Relaxed structures from a DFT study of these cases:
- tetrakis(dimethylamido)hafnium adsorbed on a full inhibitor layer of bis(dimethylamino)dimethylsilane (bound by SiMe2(NMe2)2 → SiC6H17N2* + ½ H2; 1.9 per nm²), less one molecule per cell, on bare Ru(0001)
- the reaction Hf(NMe2)4 → Hf(NMe2)3* + NMe2* (Hf(NMe2)4 = tetrakis(dimethylamido)hafnium) at a full inhibitor layer of bis(dimethylamino)dimethylsilane (bound by SiMe2(NMe2)2 → SiC6H17N2* + ½ H2; 1.9 per nm²) on bare Ru(0001)
- the reaction Hf(NMe2)4 → C8H23HfN4* + H* (by C-H scission; Hf(NMe2)4 = tetrakis(dimethylamido)hafnium) at a full inhibitor layer of bis(dimethylamino)dimethylsilane (bound by SiMe2(NMe2)2 → SiC6H17N2* + ½ H2; 1.9 per nm²), less one molecule per cell, on bare Ru(0001)
- tetrakis(dimethylamido)hafnium adsorbed on a full inhibitor layer of bis(dimethylamino)dimethylsilane (bound by SiMe2(NMe2)2 → SiC6H17N2* + ½ H2; 1.9 per nm²) on bare Ru(0001)
- the reaction Hf(NMe2)4 → C8H23HfN4* + H* (by C-H scission; Hf(NMe2)4 = tetrakis(dimethylamido)hafnium) at a full inhibitor layer of bis(dimethylamino)dimethylsilane (bound by SiMe2(NMe2)2 → SiC6H17N2* + ½ H2; 1.9 per nm²) on bare Ru(0001)
- the reaction [C6H17N2Si]* + Hf(NMe2)4 → NMe2* + [C6H17N2Si]Hf(NMe2)3* (Hf(NMe2)4 = tetrakis(dimethylamido)hafnium) at a full inhibitor layer of bis(dimethylamino)dimethylsilane (bound by SiMe2(NMe2)2 → SiC6H17N2* + ½ H2; 1.9 per nm²) on bare Ru(0001)

They can include metastable forms and reference structures, such as a clean host or a free molecule. Learned potentials proposed many of the starting structures, and made any amorphous part.

A slab (C12H34N4Ru100Si2), relaxed in r2SCAN+rVV10 with the first 50 atoms held:
152
Lattice="13.485 0 0 -6.7425 11.6784 0 0 0 25" pbc="T T F"
Ru 0 1.557 6
Ru 2.697 1.557 6
Ru 5.394 1.557 6
Ru 8.091 1.557 6
Ru 10.788 1.557 6
Ru -1.349 3.893 6
Ru 1.348 3.893 6
Ru 4.045 3.893 6
Ru 6.742 3.893 6
Ru 9.439 3.893 6
Ru -2.697 6.229 6
Ru 0 6.229 6
Ru 2.697 6.229 6
Ru 5.394 6.229 6
Ru 8.091 6.229 6
Ru -4.046 8.564 6
Ru -1.349 8.564 6
Ru 1.348 8.564 6
Ru 4.045 8.564 6
Ru 6.742 8.564 6
Ru -5.394 10.9 6
Ru -2.697 10.9 6
Ru 0 10.9 6
Ru 2.697 10.9 6
Ru 5.394 10.9 6
Ru 1.348 0.779 8.126
Ru 4.045 0.779 8.126
Ru 6.742 0.779 8.126
Ru 9.439 0.779 8.126
Ru 12.136 0.779 8.126
Ru 0 3.114 8.126
Ru 2.697 3.114 8.126
Ru 5.394 3.114 8.126
Ru 8.091 3.114 8.126
Ru 10.788 3.114 8.126
Ru -1.349 5.45 8.126
Ru 1.348 5.45 8.126
Ru 4.045 5.45 8.126
Ru 6.742 5.45 8.126
Ru 9.439 5.45 8.126
Ru -2.697 7.786 8.126
Ru 0 7.786 8.126
Ru 2.697 7.786 8.126
Ru 5.394 7.786 8.126
Ru 8.091 7.786 8.126
Ru -4.046 10.121 8.126
Ru -1.349 10.121 8.126
Ru 1.348 10.121 8.126
Ru 4.045 10.121 8.126
Ru 6.742 10.121 8.126
Ru 2.69 1.556 10.249
Ru 8.086 1.557 10.238
Ru 9.445 3.893 10.248
Ru -4.042 8.566 10.25
Ru -1.348 8.568 10.24
Ru 6.745 8.568 10.247
Ru -5.395 10.904 10.24
Ru 2.694 10.9 10.246
Ru 5.394 10.904 10.247
Ru -0.01 1.562 10.273
Ru 5.394 1.559 10.252
Ru 10.802 1.56 10.252
Ru -1.341 3.884 10.253
Ru 1.342 3.887 10.259
Ru 4.055 3.89 10.259
Ru 6.731 3.901 10.276
Ru -2.697 6.23 10.257
Ru -0.003 6.231 10.254
Ru 2.702 6.223 10.256
Ru 5.399 6.221 10.251
Ru 8.089 6.227 10.256
Ru 1.346 8.565 10.25
Ru 4.042 8.567 10.254
Ru -2.694 10.903 10.252
Ru -0.003 10.899 10.253
Ru 4.034 0.749 12.292
Ru 6.756 0.74 12.29
Ru 1.389 0.769 12.288
Ru 9.404 0.754 12.267
Ru 2.68 3.093 12.277
Ru 8.101 3.115 12.27
Ru 10.74 3.11 12.337
Ru -1.363 5.484 12.295
Ru 1.343 5.482 12.278
Ru 4.015 5.463 12.343
Ru 9.449 5.478 12.286
Ru -2.694 7.796 12.306
Ru 0 7.794 12.298
Ru 2.662 7.802 12.295
Ru 5.384 7.823 12.275
Ru 8.135 7.821 12.283
Ru -4.045 10.127 12.301
Ru -1.35 10.118 12.304
Ru 1.345 10.12 12.306
Ru 4.028 10.09 12.287
Ru 6.76 10.097 12.28
Ru 12.131 0.728 12.377
Ru 0.011 3.129 12.411
Ru 5.397 3.086 12.379
Ru 6.768 5.489 12.383
C 10.387 2.964 14.455
H -1.441 5.046 14.519
C 3.824 5.539 14.487
H 5.587 7.548 14.541
N 12.114 0.556 14.641
N 5.462 3.031 14.649
H 0.741 0.288 14.73
H 9.528 2.342 14.728
H 7.551 2.686 14.705
N -0.207 3.306 14.721
N 6.737 5.739 14.662
H 7.347 7.761 14.714
H 4.256 10.437 14.701
H 10.008 0.217 14.834
H 6.553 1.244 14.837
H 4.323 1.263 14.814
H 3.379 2.752 14.777
H 2.918 5.034 14.826
H 0.288 5.361 14.801
H 3.732 6.573 14.839
H 6.533 10.49 14.807
H 10.216 3.955 14.884
H 8.813 5.994 14.886
C 6.491 7.152 15.028
C 6.636 2.295 15.147
C -0.548 4.706 15.067
C 4.214 11.448 15.136
C 6.57 11.537 15.143
H 1.402 2.015 15.206
C 4.286 2.301 15.167
Si 11.894 2.259 15.173
H 1.767 3.737 15.224
H 8.251 4.343 15.164
Si 5.318 4.757 15.169
C 8.009 5.386 15.321
C 1.016 2.993 15.477
H -0.75 4.821 16.142
H 6.368 7.265 16.116
H 6.704 2.333 16.243
H 4.248 11.351 16.229
H 6.61 11.546 16.242
H 4.266 2.297 16.267
H 7.96 5.589 16.399
H 0.842 3.04 16.561
C 11.849 2.205 17.059
C 5.362 4.723 17.055
H 10.901 1.768 17.382
H 4.451 4.264 17.446
H 5.381 5.745 17.443
H -0.832 1.631 17.526
H -1.601 3.215 17.475
H 6.214 4.193 17.487

A slab (C12H34N4Ru100Si2), relaxed in r2SCAN+rVV10 with the first 50 atoms held:
152
Lattice="13.485 0 0 -6.7425 11.6784 0 0 0 25" pbc="T T F"
Ru 0 1.557 6
Ru 2.697 1.557 6
Ru 5.394 1.557 6
Ru 8.091 1.557 6
Ru 10.788 1.557 6
Ru -1.349 3.893 6
Ru 1.348 3.893 6
Ru 4.045 3.893 6
Ru 6.742 3.893 6
Ru 9.439 3.893 6
Ru -2.697 6.229 6
Ru 0 6.229 6
Ru 2.697 6.229 6
Ru 5.394 6.229 6
Ru 8.091 6.229 6
Ru -4.046 8.564 6
Ru -1.349 8.564 6
Ru 1.348 8.564 6
Ru 4.045 8.564 6
Ru 6.742 8.564 6
Ru -5.394 10.9 6
Ru -2.697 10.9 6
Ru 0 10.9 6
Ru 2.697 10.9 6
Ru 5.394 10.9 6
Ru 1.348 0.779 8.126
Ru 4.045 0.779 8.126
Ru 6.742 0.779 8.126
Ru 9.439 0.779 8.126
Ru 12.136 0.779 8.126
Ru 0 3.114 8.126
Ru 2.697 3.114 8.126
Ru 5.394 3.114 8.126
Ru 8.091 3.114 8.126
Ru 10.788 3.114 8.126
Ru -1.349 5.45 8.126
Ru 1.348 5.45 8.126
Ru 4.045 5.45 8.126
Ru 6.742 5.45 8.126
Ru 9.439 5.45 8.126
Ru -2.697 7.786 8.126
Ru 0 7.786 8.126
Ru 2.697 7.786 8.126
Ru 5.394 7.786 8.126
Ru 8.091 7.786 8.126
Ru -4.046 10.121 8.126
Ru -1.349 10.121 8.126
Ru 1.348 10.121 8.126
Ru 4.045 10.121 8.126
Ru 6.742 10.121 8.126
Ru 2.691 1.557 10.249
Ru 8.087 1.556 10.238
Ru -4.043 8.566 10.249
Ru -1.349 8.569 10.24
Ru 1.346 8.564 10.249
Ru 6.746 8.568 10.247
Ru -5.394 10.904 10.241
Ru 2.695 10.899 10.244
Ru 5.393 10.904 10.247
Ru -0.01 1.561 10.273
Ru 5.394 1.56 10.252
Ru 10.801 1.559 10.252
Ru -1.343 3.884 10.255
Ru 1.343 3.887 10.255
Ru 4.056 3.89 10.26
Ru 6.73 3.901 10.274
Ru 9.445 3.892 10.251
Ru -2.697 6.229 10.257
Ru -0.004 6.231 10.254
Ru 2.702 6.224 10.255
Ru 5.399 6.22 10.252
Ru 8.089 6.228 10.258
Ru 4.042 8.567 10.255
Ru -2.694 10.902 10.252
Ru -0.004 10.898 10.251
Ru 6.755 0.734 12.286
Ru 1.389 0.764 12.287
Ru 4.032 0.752 12.294
Ru 9.401 0.757 12.267
Ru 2.685 3.089 12.276
Ru 8.101 3.114 12.269
Ru 10.743 3.117 12.348
Ru -1.362 5.488 12.291
Ru 1.342 5.483 12.277
Ru 4.013 5.459 12.343
Ru 9.449 5.477 12.288
Ru -2.691 7.793 12.304
Ru -0.002 7.793 12.299
Ru 2.663 7.804 12.295
Ru 5.385 7.822 12.277
Ru 8.136 7.823 12.283
Ru -4.047 10.129 12.303
Ru -1.35 10.117 12.304
Ru 1.344 10.119 12.305
Ru 4.026 10.088 12.285
Ru 6.76 10.102 12.282
Ru 12.128 0.732 12.379
Ru 0.014 3.127 12.401
Ru 5.398 3.083 12.381
Ru 6.769 5.492 12.385
C 10.451 3.06 14.484
C 3.814 5.492 14.487
H 5.503 7.527 14.502
N 12.063 0.573 14.643
H 7.636 2.825 14.58
N 5.533 3.029 14.65
H -1.275 5.074 14.611
N -0.13 3.267 14.702
N 6.721 5.764 14.665
H 7.254 7.808 14.699
H 4.098 10.523 14.691
H 0.665 0.165 14.8
H 9.934 0.361 14.767
H 4.514 1.193 14.838
H 6.75 1.322 14.829
H 9.569 2.495 14.794
H 2.926 4.954 14.821
H 0.474 5.293 14.795
H 6.36 10.435 14.825
H 3.481 2.619 14.914
H 10.343 4.072 14.883
H 8.778 6.123 14.912
H 3.686 6.517 14.855
C 6.416 7.172 15.006
H 1.432 1.882 15.069
C 6.779 2.386 15.094
H 1.879 3.58 15.125
C -0.376 4.674 15.1
C 4.103 11.541 15.108
C 4.439 2.217 15.225
Si 11.934 2.285 15.181
H 8.303 4.448 15.193
Si 5.326 4.748 15.172
C 6.456 11.472 15.177
C 8.003 5.476 15.341
C 1.105 2.866 15.394
H 6.268 7.296 16.089
H 6.922 2.475 16.18
H -0.501 4.769 16.188
H 4.09 11.461 16.204
H 4.5 2.185 16.322
H 6.457 11.467 16.276
H 7.929 5.681 16.418
H 0.984 2.886 16.486
C 11.922 2.23 17.067
C 5.355 4.712 17.057
H 10.983 1.79 17.41
H 4.436 4.255 17.433
H -0.749 1.661 17.522
H -1.527 3.241 17.479
H 6.198 4.174 17.497
H 5.376 5.731 17.451

A slab (C12H34N4Ru100Si2), relaxed in r2SCAN+rVV10 with the first 50 atoms held:
152
Lattice="13.485 0 0 -6.7425 11.6784 0 0 0 25" pbc="T T F"
Ru 0 1.557 6
Ru 2.697 1.557 6
Ru 5.394 1.557 6
Ru 8.091 1.557 6
Ru 10.788 1.557 6
Ru -1.349 3.893 6
Ru 1.348 3.893 6
Ru 4.045 3.893 6
Ru 6.742 3.893 6
Ru 9.439 3.893 6
Ru -2.697 6.229 6
Ru 0 6.229 6
Ru 2.697 6.229 6
Ru 5.394 6.229 6
Ru 8.091 6.229 6
Ru -4.046 8.564 6
Ru -1.349 8.564 6
Ru 1.348 8.564 6
Ru 4.045 8.564 6
Ru 6.742 8.564 6
Ru -5.394 10.9 6
Ru -2.697 10.9 6
Ru 0 10.9 6
Ru 2.697 10.9 6
Ru 5.394 10.9 6
Ru 1.348 0.779 8.126
Ru 4.045 0.779 8.126
Ru 6.742 0.779 8.126
Ru 9.439 0.779 8.126
Ru 12.136 0.779 8.126
Ru 0 3.114 8.126
Ru 2.697 3.114 8.126
Ru 5.394 3.114 8.126
Ru 8.091 3.114 8.126
Ru 10.788 3.114 8.126
Ru -1.349 5.45 8.126
Ru 1.348 5.45 8.126
Ru 4.045 5.45 8.126
Ru 6.742 5.45 8.126
Ru 9.439 5.45 8.126
Ru -2.697 7.786 8.126
Ru 0 7.786 8.126
Ru 2.697 7.786 8.126
Ru 5.394 7.786 8.126
Ru 8.091 7.786 8.126
Ru -4.046 10.121 8.126
Ru -1.349 10.121 8.126
Ru 1.348 10.121 8.126
Ru 4.045 10.121 8.126
Ru 6.742 10.121 8.126
Ru 8.083 1.555 10.241
Ru -1.338 3.891 10.242
Ru 9.444 3.897 10.243
Ru -1.349 8.568 10.239
Ru 6.746 8.565 10.242
Ru -5.393 10.903 10.234
Ru 5.392 10.9 10.242
Ru -0.009 1.564 10.273
Ru 2.691 1.557 10.252
Ru 5.395 1.56 10.256
Ru 10.806 1.557 10.25
Ru 1.34 3.884 10.264
Ru 4.051 3.89 10.259
Ru 6.726 3.9 10.276
Ru -2.699 6.232 10.255
Ru -0.003 6.23 10.26
Ru 2.699 6.222 10.254
Ru 5.396 6.22 10.25
Ru 8.087 6.224 10.252
Ru -4.042 8.564 10.25
Ru 1.346 8.569 10.258
Ru 4.041 8.567 10.253
Ru -2.694 10.901 10.25
Ru 0 10.901 10.253
Ru 2.693 10.903 10.262
Ru 4.044 0.742 12.289
Ru 6.742 0.74 12.293
Ru 1.389 0.772 12.288
Ru 9.436 0.788 12.311
Ru 2.668 3.094 12.284
Ru 8.09 3.132 12.264
Ru 10.74 3.085 12.302
Ru -1.365 5.477 12.301
Ru 1.337 5.476 12.284
Ru 4.009 5.469 12.341
Ru 9.447 5.476 12.284
Ru -2.696 7.799 12.302
Ru 0.001 7.796 12.299
Ru 2.661 7.8 12.298
Ru 5.388 7.824 12.272
Ru 8.132 7.811 12.28
Ru -4.043 10.121 12.297
Ru -1.349 10.118 12.307
Ru 1.341 10.115 12.312
Ru 4.028 10.086 12.292
Ru 6.769 10.083 12.267
Ru 12.171 0.697 12.372
Ru -0.018 3.139 12.418
Ru 5.38 3.088 12.381
Ru 6.768 5.483 12.384
C 10.165 2.375 14.245
H 9.611 1.399 14.342
H -2.025 4.79 14.452
C 3.809 5.574 14.485
H 0.945 0.672 14.6
H 5.625 7.541 14.559
N 12.311 0.464 14.654
H 3.253 2.887 14.74
N 5.365 3.038 14.652
N -0.482 3.339 14.742
H -0.378 5.453 14.692
N 6.737 5.714 14.667
H 7.387 7.724 14.718
H 4.114 1.342 14.784
H 7.433 2.585 14.774
H 9.536 3.092 14.779
H 2.899 5.068 14.816
H 3.72 6.609 14.832
H 4.895 10.149 14.763
H 7.1 10.706 14.824
H 6.357 1.197 14.87
H 8.822 5.901 14.88
C -1.08 4.671 15.007
C 6.523 7.13 15.04
H 3.61 11.337 14.984
C 0.174 0.073 15.099
Si 11.758 2.098 15.114
C 4.133 2.38 15.14
C 6.486 2.241 15.184
H 8.198 4.272 15.175
Si 5.289 4.77 15.171
C 4.651 11.119 15.217
H 1.367 4.118 15.322
C 7.999 5.326 15.324
H 1.277 2.36 15.419
C 0.726 3.277 15.588
H -1.29 4.819 16.075
H 6.412 7.243 16.129
H 0.283 0.174 16.19
H 4.09 2.373 16.239
H 6.519 2.274 16.282
H 4.778 11.043 16.305
H 7.961 5.535 16.402
H 0.471 3.363 16.653
C 11.542 2.104 16.985
C 5.336 4.736 17.057
H 10.678 1.49 17.251
H 11.34 3.112 17.355
H 4.424 4.28 17.449
H 5.361 5.756 17.447
H 12.404 1.719 17.535
H 6.186 4.201 17.485

A slab (C20H58HfN8Ru100Si2), relaxed in r2SCAN+rVV10 with the first 50 atoms held:
189
Lattice="13.485 0 0 -6.7425 11.6784 0 0 0 27.5" pbc="T T F"
Ru 0 1.557 6
Ru 2.697 1.557 6
Ru 5.394 1.557 6
Ru 8.091 1.557 6
Ru 10.788 1.557 6
Ru -1.349 3.893 6
Ru 1.348 3.893 6
Ru 4.045 3.893 6
Ru 6.742 3.893 6
Ru 9.439 3.893 6
Ru -2.697 6.229 6
Ru 0 6.229 6
Ru 2.697 6.229 6
Ru 5.394 6.229 6
Ru 8.091 6.229 6
Ru -4.046 8.564 6
Ru -1.349 8.564 6
Ru 1.348 8.564 6
Ru 4.045 8.564 6
Ru 6.742 8.564 6
Ru -5.394 10.9 6
Ru -2.697 10.9 6
Ru 0 10.9 6
Ru 2.697 10.9 6
Ru 5.394 10.9 6
Ru 1.348 0.779 8.126
Ru 4.045 0.779 8.126
Ru 6.742 0.779 8.126
Ru 9.439 0.779 8.126
Ru 12.136 0.779 8.126
Ru 0 3.114 8.126
Ru 2.697 3.114 8.126
Ru 5.394 3.114 8.126
Ru 8.091 3.114 8.126
Ru 10.788 3.114 8.126
Ru -1.349 5.45 8.126
Ru 1.348 5.45 8.126
Ru 4.045 5.45 8.126
Ru 6.742 5.45 8.126
Ru 9.439 5.45 8.126
Ru -2.697 7.786 8.126
Ru 0 7.786 8.126
Ru 2.697 7.786 8.126
Ru 5.394 7.786 8.126
Ru 8.091 7.786 8.126
Ru -4.046 10.121 8.126
Ru -1.349 10.121 8.126
Ru 1.348 10.121 8.126
Ru 4.045 10.121 8.126
Ru 6.742 10.121 8.126
Ru 2.689 1.558 10.249
Ru 5.396 1.561 10.244
Ru 8.087 1.558 10.241
Ru -1.34 3.876 10.25
Ru 9.443 3.885 10.245
Ru -2.703 6.227 10.247
Ru 2.704 6.222 10.248
Ru 5.4 6.22 10.248
Ru -4.049 8.56 10.237
Ru -1.355 8.573 10.228
Ru 6.74 8.569 10.245
Ru -5.401 10.906 10.24
Ru 2.695 10.898 10.249
Ru 5.394 10.903 10.249
Ru -0.008 1.562 10.271
Ru 10.803 1.557 10.252
Ru 1.345 3.886 10.26
Ru 4.057 3.89 10.255
Ru 6.731 3.899 10.275
Ru 0.004 6.229 10.253
Ru 8.088 6.225 10.256
Ru 1.344 8.561 10.26
Ru 4.044 8.567 10.255
Ru -2.685 10.902 10.253
Ru -0.006 10.897 10.258
Ru 1.389 0.772 12.284
Ru 4.032 0.771 12.276
Ru 6.762 0.756 12.286
Ru 9.406 0.753 12.268
Ru 2.677 3.093 12.275
Ru 8.097 3.114 12.271
Ru 10.737 3.103 12.335
Ru -1.343 5.423 12.27
Ru 1.356 5.47 12.273
Ru 4.02 5.465 12.337
Ru 9.439 5.451 12.291
Ru -0.007 7.782 12.322
Ru 2.687 7.796 12.295
Ru 5.392 7.822 12.275
Ru 8.103 7.82 12.293
Ru 1.376 10.137 12.296
Ru 4.031 10.089 12.289
Ru 6.76 10.094 12.281
Ru -4.08 10.155 12.278
Ru 12.139 0.734 12.375
Ru 0.017 3.132 12.416
Ru 5.398 3.084 12.379
Ru 6.766 5.477 12.39
Ru -2.653 7.776 12.376
Ru -1.351 10.152 12.388
H -4.043 7.04 13.362
H -0.409 7.783 14.211
C -1.521 8.116 14.166
C 10.358 2.963 14.451
H -1.528 5.059 14.456
C 3.82 5.546 14.472
H -3.686 9.565 14.502
N -1.54 9.558 14.509
H 5.633 7.532 14.61
H 0.793 0.418 14.709
N 12.16 0.604 14.658
H 4.171 1.314 14.731
H 9.506 2.326 14.716
H 3.3 2.843 14.709
N 5.401 3.014 14.651
N 6.722 5.689 14.718
H 4.375 10.451 14.725
H 7.466 2.547 14.755
N -0.247 3.375 14.76
H 2.887 5.082 14.795
H 0.189 5.442 14.795
H 3.777 6.58 14.823
H 7.387 7.69 14.791
H 6.647 10.586 14.842
H 10.075 0.195 14.882
H 6.383 1.173 14.926
H 10.162 3.952 14.874
H -1.99 7.459 14.926
H 2.584 8.263 14.903
C -0.64 4.772 15.047
H 8.796 5.839 15.008
C 4.176 2.341 15.117
C 6.515 7.103 15.103
C -2.829 9.944 15.095
C 6.523 2.229 15.195
Si 11.873 2.295 15.185
H 8.155 4.218 15.239
Si 5.28 4.735 15.18
H -2.891 11.027 15.174
C 4.3 11.455 15.169
C 6.648 11.64 15.155
H 1.704 3.868 15.312
H 1.856 9.811 15.259
H 1.364 2.14 15.36
C 7.954 5.268 15.408
C 0.955 3.123 15.57
C 2.216 8.887 15.736
H -0.892 4.919 16.11
H -2.991 9.508 16.11
H 4.118 2.309 16.216
H 6.394 7.204 16.193
H 13.452 0.003 16.253
H 6.573 2.306 16.289
H 4.354 11.357 16.263
Hf -0.647 9.104 16.425
H 3.078 9.147 16.374
H 7.879 5.455 16.489
H 2.029 6.316 16.47
H -3.361 7.231 16.459
N 1.171 8.243 16.493
H 0.742 3.215 16.644
C 11.79 2.244 17.073
C 5.256 4.684 17.07
C 1.628 7.054 17.177
H 10.834 1.811 17.378
H 4.311 4.259 17.418
H 1.715 10.926 17.374
H -1.668 3.259 17.481
H 6.066 4.114 17.531
H 5.302 5.701 17.469
C -2.986 7.161 17.483
N -0.385 10.847 17.461
H 7.675 0.822 17.582
H -0.901 1.675 17.561
H -2.836 6.092 17.705
H 0.807 6.59 17.726
N -1.767 7.917 17.651
H 5.223 0.917 17.843
H -2.449 11.089 17.821
H 2.433 7.288 17.89
C 0.879 11.435 17.855
C -1.489 11.527 18.108
H -3.784 7.518 18.153
H 1.031 11.376 18.945
C -1.308 7.868 19.029
H -0.388 8.448 19.155
H -1.414 11.47 19.205
H -1.095 6.836 19.347
H -2.057 8.278 19.723

A slab (C20H58HfN8Ru100Si2), relaxed in r2SCAN+rVV10 with the first 50 atoms held:
189
Lattice="13.485 0 0 -6.7425 11.6784 0 0 0 27.5" pbc="T T F"
Ru 0 1.557 6
Ru 2.697 1.557 6
Ru 5.394 1.557 6
Ru 8.091 1.557 6
Ru 10.788 1.557 6
Ru -1.349 3.893 6
Ru 1.348 3.893 6
Ru 4.045 3.893 6
Ru 6.742 3.893 6
Ru 9.439 3.893 6
Ru -2.697 6.229 6
Ru 0 6.229 6
Ru 2.697 6.229 6
Ru 5.394 6.229 6
Ru 8.091 6.229 6
Ru -4.046 8.564 6
Ru -1.349 8.564 6
Ru 1.348 8.564 6
Ru 4.045 8.564 6
Ru 6.742 8.564 6
Ru -5.394 10.9 6
Ru -2.697 10.9 6
Ru 0 10.9 6
Ru 2.697 10.9 6
Ru 5.394 10.9 6
Ru 1.348 0.779 8.126
Ru 4.045 0.779 8.126
Ru 6.742 0.779 8.126
Ru 9.439 0.779 8.126
Ru 12.136 0.779 8.126
Ru 0 3.114 8.126
Ru 2.697 3.114 8.126
Ru 5.394 3.114 8.126
Ru 8.091 3.114 8.126
Ru 10.788 3.114 8.126
Ru -1.349 5.45 8.126
Ru 1.348 5.45 8.126
Ru 4.045 5.45 8.126
Ru 6.742 5.45 8.126
Ru 9.439 5.45 8.126
Ru -2.697 7.786 8.126
Ru 0 7.786 8.126
Ru 2.697 7.786 8.126
Ru 5.394 7.786 8.126
Ru 8.091 7.786 8.126
Ru -4.046 10.121 8.126
Ru -1.349 10.121 8.126
Ru 1.348 10.121 8.126
Ru 4.045 10.121 8.126
Ru 6.742 10.121 8.126
Ru 2.69 1.558 10.248
Ru 5.396 1.561 10.244
Ru 8.087 1.558 10.241
Ru 9.443 3.885 10.245
Ru -2.703 6.227 10.246
Ru 2.705 6.222 10.247
Ru 5.401 6.221 10.248
Ru -4.05 8.56 10.237
Ru -1.355 8.573 10.229
Ru 6.74 8.569 10.245
Ru -5.401 10.906 10.24
Ru 2.694 10.897 10.249
Ru 5.394 10.904 10.249
Ru -0.008 1.562 10.272
Ru 10.803 1.556 10.252
Ru -1.34 3.876 10.25
Ru 1.345 3.886 10.261
Ru 4.058 3.89 10.255
Ru 6.731 3.899 10.276
Ru 0.004 6.229 10.253
Ru 8.087 6.225 10.256
Ru 1.345 8.561 10.26
Ru 4.044 8.566 10.255
Ru -2.685 10.902 10.253
Ru -0.006 10.897 10.258
Ru 1.389 0.771 12.284
Ru 4.032 0.77 12.276
Ru 6.763 0.756 12.287
Ru 9.404 0.754 12.268
Ru 2.677 3.092 12.275
Ru 8.097 3.113 12.272
Ru 10.738 3.104 12.335
Ru -1.343 5.424 12.269
Ru 1.356 5.471 12.272
Ru 4.019 5.464 12.335
Ru 9.439 5.451 12.291
Ru -0.007 7.782 12.322
Ru 2.685 7.797 12.294
Ru 5.392 7.822 12.274
Ru 8.102 7.82 12.293
Ru 1.376 10.136 12.297
Ru 4.032 10.088 12.288
Ru 6.76 10.095 12.282
Ru -4.08 10.155 12.278
Ru 12.138 0.735 12.375
Ru 0.017 3.133 12.417
Ru 5.399 3.083 12.379
Ru 6.764 5.477 12.39
Ru -2.653 7.774 12.375
Ru -1.351 10.151 12.389
H -4.044 7.04 13.362
H -0.416 7.778 14.215
C -1.525 8.112 14.167
C 10.364 2.985 14.452
H -1.502 5.07 14.474
C 3.811 5.542 14.469
H -3.692 9.567 14.494
N -1.545 9.555 14.511
H 5.62 7.531 14.615
H 0.777 0.396 14.723
N 12.147 0.609 14.656
H 4.176 1.31 14.731
H 9.504 2.361 14.723
H 3.301 2.836 14.707
N 5.4 3.014 14.652
N 6.714 5.691 14.716
H 4.34 10.468 14.717
H 7.467 2.55 14.765
N -0.238 3.372 14.763
H 2.879 5.075 14.789
H 0.219 5.434 14.803
H 3.763 6.577 14.82
H 7.375 7.693 14.79
H 6.611 10.577 14.848
H 10.055 0.223 14.868
H 6.386 1.175 14.93
H 10.182 3.979 14.871
H -2.002 7.455 14.921
H 2.613 8.327 14.93
H 8.787 5.85 15.013
C 4.176 2.337 15.116
C -0.614 4.771 15.059
C 6.505 7.104 15.104
C -2.836 9.94 15.093
C 6.522 2.23 15.201
Si 11.874 2.303 15.185
H 8.155 4.224 15.224
Si 5.273 4.735 15.179
H -2.896 11.022 15.181
C 4.274 11.473 15.16
C 6.624 11.63 15.162
H 1.37 2.121 15.339
H 1.714 3.849 15.329
H 1.827 9.851 15.267
C 7.947 5.27 15.405
C 0.963 3.1 15.57
C 2.212 8.941 15.754
H -0.858 4.916 16.124
H -3.005 9.497 16.104
H 4.117 2.305 16.215
H 6.387 7.202 16.194
H 6.566 2.308 16.296
H 4.321 11.374 16.255
H 6.676 11.669 16.26
H -3.37 7.208 16.432
Hf -0.658 9.086 16.427
H 3.052 9.232 16.406
H 7.869 5.445 16.488
H 2.102 6.369 16.495
N 1.177 8.266 16.5
H 0.749 3.171 16.645
C 11.787 2.249 17.072
C 5.245 4.69 17.068
C 1.667 7.096 17.194
H 10.83 1.817 17.373
H 4.302 4.26 17.416
H 1.661 10.939 17.419
H -1.671 3.263 17.482
H 6.057 4.127 17.534
H 5.282 5.708 17.463
C -2.994 7.122 17.454
N -0.438 10.822 17.486
H -0.907 1.677 17.563
N -1.773 7.872 17.632
H 7.592 0.816 17.653
H -2.848 6.05 17.661
H 0.855 6.604 17.732
H -2.509 11.028 17.831
H 5.139 0.871 17.868
H 2.453 7.359 17.918
C 0.811 11.423 17.903
H -3.791 7.473 18.13
C -1.558 11.48 18.127
C -1.316 7.805 19.01
H 0.955 11.345 18.992
H -0.4 8.388 19.147
H -1.491 11.418 19.225
H -1.099 6.769 19.314
H -2.069 8.2 19.708
